Relaxed crystal structures

LaCo4Sn3Sb9 (R3), relaxed in r2SCAN+rVV10:
{"group": "R3", "cell": {"a": 12.858, "c": 7.855}, "sites": [["La", "3a", 0, 0, -0.0065], ["Co", "3a", 0, 0, 0.506], ["Co", "9b", 0.335, 0.1639, 0.1669], ["Sb", "9b", 0.1653, 0.9958, 0.3311], ["Sb", "9b", 0.8313, 0.0046, 0.6684], ["Sn", "9b", 0.0563, 0.7766, 0.1158], ["Sb", "9b", 0.9406, 0.2205, 0.8844]]}

LaRh4Sn3Sb9 (R3), relaxed in r2SCAN+rVV10:
{"group": "R3", "cell": {"a": 13.173, "c": 8.053}, "sites": [["La", "3a", 0, 0, -0.0145], ["Rh", "3a", 0, 0, 0.5074], ["Rh", "9b", 0.3353, 0.1651, 0.1678], ["Sb", "9b", 0.1642, 0.9913, 0.3299], ["Sb", "9b", 0.8315, 0.01, 0.6684], ["Sn", "9b", 0.059, 0.779, 0.1221], ["Sb", "9b", 0.9369, 0.2188, 0.8777]]}

YCo4Sn3Sb9 (R3), relaxed in r2SCAN+rVV10:
{"group": "R3", "cell": {"a": 12.814, "c": 7.869}, "sites": [["Y", "3a", 0, 0, -0.0448], ["Co", "3a", 0, 0, 0.5111], ["Co", "9b", 0.3365, 0.1649, 0.168], ["Sb", "9b", 0.1631, 0.997, 0.3282], ["Sb", "9b", 0.8301, 0.0058, 0.6674], ["Sn", "9b", 0.0548, 0.7803, 0.1143], ["Sb", "9b", 0.9401, 0.2205, 0.8859]]}

YCo4Sn3Sb9 (R3), relaxed in r2SCAN:
{"group": "R3", "cell": {"a": 12.844, "c": 7.934}, "sites": [["Y", "3a", 0, 0, -0.0506], ["Co", "3a", 0, 0, 0.5165], ["Co", "9b", 0.3378, 0.1723, 0.1658], ["Sn", "9b", 0.1642, 0.0012, 0.3312], ["Sb", "9b", 0.8322, 0.0078, 0.6621], ["Sb", "9b", 0.0574, 0.787, 0.1149], ["Sb", "9b", 0.9415, 0.2219, 0.8839]]}

ThFeCo3Sn3Sb9 (R3), relaxed in r2SCAN+rVV10:
{"group": "R3", "cell": {"a": 12.859, "c": 7.809}, "sites": [["Th", "3a", 0, 0, -0.0087], ["Fe", "3a", 0, 0, 0.5058], ["Co", "9b", 0.3351, 0.1641, 0.1669], ["Sb", "9b", 0.1643, 0.9972, 0.3303], ["Sb", "9b", 0.8319, 0.004, 0.6678], ["Sn", "9b", 0.0559, 0.7769, 0.1162], ["Sb", "9b", 0.941, 0.2201, 0.884]]}

YCo4Sn3Sb9 (Cm), relaxed in r2SCAN+rVV10:
{"group": "Im", "cell": {"a": 9.04, "b": 9.044, "c": 9.128, "beta": 89.57}, "sites": [["Y", "2a", 0.9534, 0, 0.9839], ["Co", "4b", 0.2529, 0.2601, 0.2565], ["Co", "4b", 0.7485, 0.2447, 0.2473], ["Sn", "4b", 0.3208, 0.161, 0.002], ["Sb", "4b", 0.6487, 0.1638, 0.0012], ["Sb", "4b", 0.0001, 0.3319, 0.1642], ["Sb", "4b", -0.0019, 0.3342, 0.8401], ["Sn", "2a", 0.1669, 0, 0.3314], ["Sb", "2a", 0.8445, 0, 0.3319], ["Sb", "2a", 0.1627, 0, 0.6639], ["Sb", "2a", 0.8415, 0, 0.6562]]}

YCo4Sn2GeSb9 (P1), relaxed in r2SCAN+rVV10:
{"group": "P1", "cell": {"a": 7.811, "b": 7.787, "c": 7.786, "alpha": 109.86, "beta": 109.18, "gamma": 109.24}, "sites": [["Y", "1a", 1.068, 1.0183, 1.0295], ["Co", "1a", 0.5038, 0.4901, 0.4984], ["Co", "1a", 0.4945, 0.0036, 0.0062], ["Co", "1a", 0.9939, 0.5012, -0.0004], ["Co", "1a", 0.0001, 0.9931, 0.5022], ["Ge", "1a", 0.5093, 0.1689, 0.3414], ["Sn", "1a", 0.3382, 0.5053, 0.1677], ["Sn", "1a", 0.1655, 0.3303, 0.498], ["Sb", "1a", 0.5086, 0.8355, 0.6687], ["Sb", "1a", 0.6642, 0.5051, 0.8381], ["Sb", "1a", 0.8374, 0.6568, 0.5013], ["Sb", "1a", 0.1891, 0.8469, 0.3404], ["Sb", "1a", 0.338, 0.1794, 0.8399], ["Sb", "1a", 0.8417, 0.3286, 0.1748], ["Sb", "1a", 0.8186, 0.1593, 0.6581], ["Sb", "1a", 0.6652, 0.8291, 0.1643], ["Sb", "1a", 0.1631, 0.6579, 0.8251]]}

CaCo4Sn2Sb10 (P1), relaxed in r2SCAN+rVV10:
{"group": "P1", "cell": {"a": 7.854, "b": 7.859, "c": 7.856, "alpha": 109.75, "beta": 109.27, "gamma": 109.34}, "sites": [["Ca", "1a", 0.9925, 0.9852, 0.9928], ["Co", "1a", 0.5092, 0.504, 0.507], ["Co", "1a", 0.5001, 0.0014, -0.0018], ["Co", "1a", 0.9936, 0.5017, -0.002], ["Co", "1a", -0.0002, 0.995, 0.5], ["Sb", "1a", 0.4963, 0.1625, 0.3351], ["Sn", "1a", 0.3336, 0.4984, 0.165], ["Sn", "1a", 0.1649, 0.334, 0.4979], ["Sb", "1a", 0.5019, 0.8363, 0.6611], ["Sb", "1a", 0.6584, 0.5003, 0.8394], ["Sb", "1a", 0.8391, 0.6603, 0.5003], ["Sb", "1a", 0.1756, 0.8385, 0.3352], ["Sb", "1a", 0.3334, 0.1772, 0.8413], ["Sb", "1a", 0.8431, 0.3336, 0.1757], ["Sb", "1a", 0.8277, 0.1621, 0.6644], ["Sb", "1a", 0.6608, 0.8228, 0.1621], ["Sb", "1a", 0.1616, 0.6599, 0.8226]]}

CaIr4Sn2Sb10 (P1), relaxed in r2SCAN+rVV10:
{"group": "P1", "cell": {"a": 8.077, "b": 8.083, "c": 8.074, "alpha": 109.81, "beta": 109.3, "gamma": 109.29}, "sites": [["Ca", "1a", 0.9738, 0.951, 0.9824], ["Ir", "1a", 0.5091, 0.5057, 0.5078], ["Ir", "1a", 0.4998, 0.0012, 0.9975], ["Ir", "1a", 0.9943, 0.5042, 0.9981], ["Ir", "1a", 0.9999, 0.9961, 0.4987], ["Sb", "1a", 0.4961, 0.1576, 0.3398], ["Sn", "1a", 0.3347, 0.4952, 0.1592], ["Sn", "1a", 0.1588, 0.337, 0.4938], ["Sb", "1a", 0.504, 0.8445, 0.6569], ["Sb", "1a", 0.6482, 0.4963, 0.845], ["Sb", "1a", 0.8454, 0.6543, 0.4989], ["Sb", "1a", 0.1877, 0.8458, 0.3411], ["Sb", "1a", 0.3344, 0.1861, 0.8488], ["Sb", "1a", 0.8498, 0.3367, 0.1846], ["Sb", "1a", 0.8173, 0.1571, 0.6595], ["Sb", "1a", 0.6519, 0.8103, 0.1569], ["Sb", "1a", 0.1568, 0.6533, 0.8096]]}

CaIr3PtSn3Sb9 (R3), relaxed in r2SCAN+rVV10:
{"group": "R3", "cell": {"a": 13.203, "c": 8.11}, "sites": [["Ca", "3a", 0, 0, -0.0361], ["Pt", "3a", 0, 0, 0.5082], ["Ir", "9b", 0.3365, 0.1711, 0.1655], ["Sn", "9b", 0.1668, 0.994, 0.3291], ["Sb", "9b", 0.8321, 0.0147, 0.6664], ["Sb", "9b", 0.0618, 0.7882, 0.123], ["Sb", "9b", 0.9377, 0.2208, 0.8759]]}

CaIr4Sn2Sb9As (P1), relaxed in r2SCAN+rVV10:
{"group": "P1", "cell": {"a": 8.018, "b": 8.044, "c": 8.034, "alpha": 110.49, "beta": 108.99, "gamma": 109.04}, "sites": [["Ca", "1a", 0.9898, 0.9517, 1.0259], ["Ir", "1a", 0.507, 0.5031, 0.5055], ["Ir", "1a", 0.4998, 0.0003, 0.997], ["Ir", "1a", 1.0005, 0.5158, 1.008], ["Ir", "1a", 1.006, 0.9913, 0.4898], ["Sb", "1a", 0.4925, 0.149, 0.3428], ["Sn", "1a", 0.3343, 0.4952, 0.1592], ["Sn", "1a", 0.1588, 0.3383, 0.4953], ["Sb", "1a", 0.502, 0.8455, 0.6516], ["Sb", "1a", 0.647, 0.494, 0.8434], ["Sb", "1a", 0.8472, 0.6567, 0.5021], ["As", "1a", 0.1884, 0.8435, 0.3415], ["Sb", "1a", 0.3344, 0.1836, 0.8459], ["Sb", "1a", 0.8507, 0.3384, 0.1862], ["Sb", "1a", 0.823, 0.1578, 0.6626], ["Sb", "1a", 0.6495, 0.808, 0.1566], ["Sb", "1a", 0.1566, 0.6552, 0.8114]]}

CaIr4Sn2Sb10 (P1), relaxed in r2SCAN:
{"group": "P1", "cell": {"a": 8.102, "b": 8.117, "c": 8.105, "alpha": 109.78, "beta": 109.31, "gamma": 109.25}, "sites": [["Ca", "1a", 0.9679, 0.9411, 0.9696], ["Ir", "1a", 0.5072, 0.5096, 0.5091], ["Ir", "1a", 0.5005, 0.997, 0.0015], ["Ir", "1a", 0.0052, 0.5112, 1.0022], ["Ir", "1a", 1.0006, 0.0025, 0.5005], ["Sb", "1a", 0.4996, 0.1612, 0.3425], ["Sb", "1a", 0.3389, 0.4927, 0.1558], ["Sb", "1a", 0.154, 0.3391, 0.4892], ["Sb", "1a", 0.507, 0.8515, 0.6631], ["Sb", "1a", 0.652, 0.4954, 0.8474], ["Sb", "1a", 0.8468, 0.6567, 0.498], ["Sb", "1a", 0.1894, 0.8504, 0.3451], ["Sn", "1a", 0.3385, 0.1822, 0.8476], ["Sn", "1a", 0.8439, 0.3386, 0.1788], ["Sb", "1a", 0.8203, 0.1616, 0.6648], ["Sb", "1a", 0.6567, 0.8122, 0.1581], ["Sb", "1a", 0.1581, 0.6576, 0.8101]]}

CaCoIr3Sn2Sb10 (P1), relaxed in r2SCAN:
{"group": "P1", "cell": {"a": 8.044, "b": 8.048, "c": 8.044, "alpha": 109.7, "beta": 109.17, "gamma": 109.22}, "sites": [["Ca", "1a", 0.9862, 0.9639, 0.9941], ["Co", "1a", 0.5094, 0.5048, 0.5074], ["Ir", "1a", 0.4996, 0.0012, 0.9975], ["Ir", "1a", 0.9943, 0.5038, 0.9983], ["Ir", "1a", 1.0001, 0.9962, 0.4984], ["Sb", "1a", 0.4961, 0.1663, 0.3426], ["Sn", "1a", 0.3379, 0.4949, 0.1674], ["Sn", "1a", 0.1677, 0.3405, 0.4942], ["Sb", "1a", 0.5054, 0.8342, 0.6551], ["Sb", "1a", 0.6478, 0.4993, 0.8356], ["Sb", "1a", 0.8362, 0.6529, 0.5011], ["Sb", "1a", 0.1898, 0.845, 0.3426], ["Sb", "1a", 0.3364, 0.188, 0.8479], ["Sb", "1a", 0.8493, 0.3384, 0.1864], ["Sb", "1a", 0.8161, 0.1564, 0.6593], ["Sb", "1a", 0.6519, 0.8095, 0.1566], ["Sb", "1a", 0.1561, 0.6532, 0.8085]]}

YIr4Sn3Sb9 (P1), relaxed in r2SCAN:
{"group": "P1", "cell": {"a": 8.093, "b": 8.115, "c": 8.089, "alpha": 109.63, "beta": 109.43, "gamma": 108.9}, "sites": [["Y", "1a", 0.9105, 0.8914, 0.9442], ["Ir", "1a", 0.5164, 0.5165, 0.5182], ["Ir", "1a", 0.504, -0.0005, 0.9936], ["Ir", "1a", 0.9924, 0.5076, -0.0003], ["Ir", "1a", -0.0003, 0.9939, 0.4984], ["Sn", "1a", 0.4976, 0.1636, 0.3363], ["Sn", "1a", 0.3288, 0.4911, 0.1626], ["Sn", "1a", 0.1617, 0.3336, 0.4922], ["Sb", "1a", 0.499, 0.8484, 0.6496], ["Sb", "1a", 0.6338, 0.476, 0.8393], ["Sb", "1a", 0.8447, 0.651, 0.4946], ["Sb", "1a", 0.1876, 0.8537, 0.3336], ["Sb", "1a", 0.3229, 0.176, 0.8512], ["Sb", "1a", 0.8503, 0.3319, 0.1811], ["Sb", "1a", 0.8154, 0.1592, 0.6578], ["Sb", "1a", 0.6486, 0.8092, 0.1598], ["Sb", "1a", 0.1595, 0.6562, 0.813]]}

LaIr4Sn2GeSb9 (P1), relaxed in r2SCAN+rVV10:
{"group": "P1", "cell": {"a": 8.028, "b": 8.023, "c": 8.018, "alpha": 109.97, "beta": 109.24, "gamma": 109.05}, "sites": [["La", "1a", 0.9654, 0.9646, -0.0098], ["Ir", "1a", 0.5112, 0.5143, 0.5137], ["Ir", "1a", 0.5031, 0.9975, 0.991], ["Ir", "1a", 0.9956, 0.5042, 0.9981], ["Ir", "1a", 0.0009, 0.9973, 0.4984], ["Sb", "1a", 0.4967, 0.1579, 0.34], ["Sn", "1a", 0.3368, 0.4985, 0.1638], ["Sn", "1a", 0.1615, 0.3422, 0.4996], ["Ge", "1a", 0.5017, 0.838, 0.6607], ["Sb", "1a", 0.6482, 0.4939, 0.8446], ["Sb", "1a", 0.8444, 0.6563, 0.4995], ["Sb", "1a", 0.2014, 0.8451, 0.3547], ["Sb", "1a", 0.3352, 0.1833, 0.8476], ["Sb", "1a", 0.8483, 0.3372, 0.1832], ["Sb", "1a", 0.8055, 0.145, 0.6601], ["Sb", "1a", 0.6514, 0.8103, 0.159], ["Sb", "1a", 0.158, 0.6552, 0.8106]]}

LaCo4Sn3Sb9 (P1), relaxed in r2SCAN+rVV10:
{"group": "P1", "cell": {"a": 7.873, "b": 7.861, "c": 7.855, "alpha": 108.9, "beta": 109.47, "gamma": 109.87}, "sites": [["La", "1a", 0.9953, 0.996, 1.0001], ["Co", "1a", 0.5026, 0.5009, 0.5059], ["Co", "1a", 0.5005, 0.0002, -0.0014], ["Co", "1a", 0.9948, 0.501, 0.9979], ["Co", "1a", 0.0012, 0.0001, 0.4992], ["Sn", "1a", 0.5037, 0.1649, 0.3394], ["Sn", "1a", 0.336, 0.503, 0.1685], ["Sb", "1a", 0.1642, 0.3383, 0.4986], ["Sn", "1a", 0.4953, 0.8354, 0.6584], ["Sb", "1a", 0.6593, 0.4982, 0.8364], ["Sb", "1a", 0.8339, 0.6612, 0.4999], ["Sb", "1a", 0.1781, 0.8395, 0.3365], ["Sb", "1a", 0.3345, 0.1743, 0.8412], ["Sb", "1a", 0.8363, 0.3353, 0.1738], ["Sb", "1a", 0.8232, 0.1603, 0.6635], ["Sb", "1a", 0.6592, 0.8244, 0.1627], ["Sb", "1a", 0.1639, 0.6645, 0.8268]]}
